Relaxed crystal structures

CoCuBe4 (F-43m), relaxed in PBEsol:
{"group": "F-43m", "cell": {"a": 5.862}, "sites": [["Co", "4a", 0, 0, 0], ["Cu", "4c", 0.25, 0.25, 0.25], ["Be", "16e", 0.6255, 0.6255, 0.6255]]}

CoCuSi4 (R-3m), relaxed in r2SCAN:
{"group": "R-3m", "cell": {"a": 3.841, "c": 18.782}, "sites": [["Co", "3a", 0, 0, 0], ["Cu", "3b", 0, 0, 0.5], ["Si", "6c", 0, 0, 0.1208], ["Si", "6c", 0, 0, 0.3704]]}

LiCoB4 (Cmmm), relaxed in r2SCAN:
{"group": "Cmmm", "cell": {"a": 7.028, "b": 9.006, "c": 3.063}, "sites": [["Li", "4i", 0, 0.3077, 0], ["Co", "4g", 0.1714, 0, 0], ["B", "4h", 0.3779, 0, 0.5], ["B", "4j", 0, 0.0975, 0.5], ["B", "8q", 0.2287, 0.159, 0.5]]}

NbCoB4 (Cmmm), relaxed in PBEsol:
{"group": "Cmmm", "cell": {"a": 7.074, "b": 8.965, "c": 3.092}, "sites": [["Nb", "4i", 0, 0.3053, 0], ["Co", "4g", 0.1822, 0, 0], ["B", "4h", 0.3799, 0, 0.5], ["B", "4j", 0, 0.0952, 0.5], ["B", "8q", 0.2267, 0.1591, 0.5]]}

CoAl4Si (I4/mcm), relaxed in r2SCAN:
{"group": "I4/mcm", "cell": {"a": 6.143, "c": 9.327}, "sites": [["Co", "4a", 0, 0, 0.25], ["Si", "4c", 0, 0, 0], ["Al", "16l", 0.1554, 0.6554, 0.1426]]}

CoRhSi4 (I41/amd), relaxed in r2SCAN:
{"group": "I4_1/amd", "origin": 2, "cell": {"a": 5.557, "c": 10.603}, "sites": [["Co", "4a", 0, 0.75, 0.125], ["Rh", "4b", 0, 0.25, 0.375], ["Si", "16f", 0.229, 0, 0]]}

CoIrSi4 (I41/amd), relaxed in PBEsol:
{"group": "I4_1/amd", "origin": 2, "cell": {"a": 5.57, "c": 10.664}, "sites": [["Co", "4a", 0, 0.75, 0.125], ["Ir", "4b", 0, 0.25, 0.375], ["Si", "16f", 0.2277, 0, 0]]}
